Relaxed point defects in Ag2CdGeTe4 (I-4)

Each is one defect in a periodic cell, named by the atoms that it adds and removes. Nearby atoms may have rearranged, and its site needn't be the most stable one. Unless it was free, the lattice is the bulk crystal's, which may come from another functional.

Te in place of one Cd atom (Ag12Cd5Ge6Te25, charge +1, atomic moments summing to 0.6 μB), relaxed in r2SCAN:
48
Lattice="-3.2147 9.6442 6.2514 -9.6442 3.2147 -6.2514 -3.2147 -9.6442 6.2514" pbc="T T T"
Ag -9.7 0.063 -3.145
Te -7.855 4.88 -1.851
Te -4.925 1.678 -1.68
Te -7.989 -1.589 -1.608
Te -11.33 1.76 -1.643
Te -11.38 8.072 -1.641
Ag -6.416 0.039 -0.052
Ag -12.799 0.052 -0.086
Cd -9.648 -3.224 0.003
Ag -6.411 6.365 -0.007
Cd -9.662 9.609 -0.008
Te -9.279 3.533 0.463
Te -8.048 -4.954 1.547
Te -11.232 -1.507 1.589
Te -4.815 -1.505 1.6
Te -1.7 1.454 1.567
Te -4.766 4.884 1.615
Te -8.105 7.881 1.592
Te -11.206 11.341 1.584
Te -11.374 4.988 1.828
Te -7.946 1.343 1.863
Ge -9.609 -6.451 3.023
Ag -12.978 -3.192 3.005
Ag -6.448 -3.238 3.078
Ge -3.25 -0.009 3.098
Ge -3.242 6.403 3.121
Ag -6.459 9.616 3.076
Ge -9.712 -0.104 3.199
Ag -12.999 3.088 3.22
Ag -6.334 3.244 3.225
Ge -9.666 6.514 3.193
Te -4.695 -4.842 4.598
Te -8.139 -1.609 4.643
Te -11.142 1.528 4.646
Te -14.611 4.889 4.637
Te -8.163 4.9 4.598
Te -4.731 7.975 4.593
Te -4.697 1.514 4.676
Cd -6.406 -6.42 6.2
Ag -9.583 3.189 6.203
Cd -6.441 6.441 6.239
Ag -3.226 9.608 6.219
Cd -6.443 -0.031 6.281
Ag -3.228 3.224 6.258
Te -4.889 -1.788 7.853
Te -7.987 1.705 7.876
Te -4.876 4.733 7.878
Ge -6.438 3.22 9.365

Ge in place of one Ag atom (Ag11Cd6Ge7Te24, charge +1), relaxed in r2SCAN:
48
Lattice="-3.2147 9.6442 6.2514 -9.6442 3.2147 -6.2514 -3.2147 -9.6442 6.2514" pbc="T T T"
Ag -9.662 -0.032 -3.121
Ge -9.625 6.444 -2.884
Te -11.504 8.239 -1.663
Te -7.933 -1.662 -1.61
Te -11.38 1.633 -1.612
Te -4.845 1.591 -1.587
Te -7.821 4.58 -1.615
Ag -12.791 -6.42 0.019
Cd -9.62 -3.285 -0.012
Ag -6.413 -0.025 0.012
Cd -9.691 3.165 0.044
Te -8.054 -4.966 1.624
Te -11.227 -1.543 1.632
Te -4.735 -1.478 1.642
Te -8.102 1.455 1.626
Te -11.203 4.951 1.601
Te -4.806 4.974 1.597
Te -8.107 7.923 1.589
Te -1.591 1.558 1.676
Te -11.19 11.327 1.654
Ge -9.529 -6.547 3.112
Ag -6.437 -3.207 3.111
Ag -12.858 3.245 3.103
Ag -6.453 3.239 3.084
Ge -9.652 6.446 3.117
Ge -9.652 0.004 3.162
Ge -3.207 0.011 3.174
Te -4.698 -4.861 4.594
Te -8.148 -1.554 4.617
Te -11.158 1.573 4.61
Te -4.728 1.587 4.592
Te -14.58 4.88 4.599
Te -8.15 4.888 4.593
Te -4.777 8.077 4.659
Cd -6.411 -6.36 6.247
Ag -9.686 -3.205 6.178
Cd -12.86 0.019 6.24
Cd -6.43 0.032 6.232
Ag -9.616 3.214 6.214
Ag -3.197 3.201 6.202
Ag -3.277 -3.224 6.286
Cd -6.44 6.418 6.252
Te -4.896 -1.671 7.874
Te -7.988 1.724 7.858
Te -4.862 4.703 7.854
Ge -6.554 -3.081 9.338
Ag -9.651 -0.006 9.334
Ge -6.426 3.22 9.351
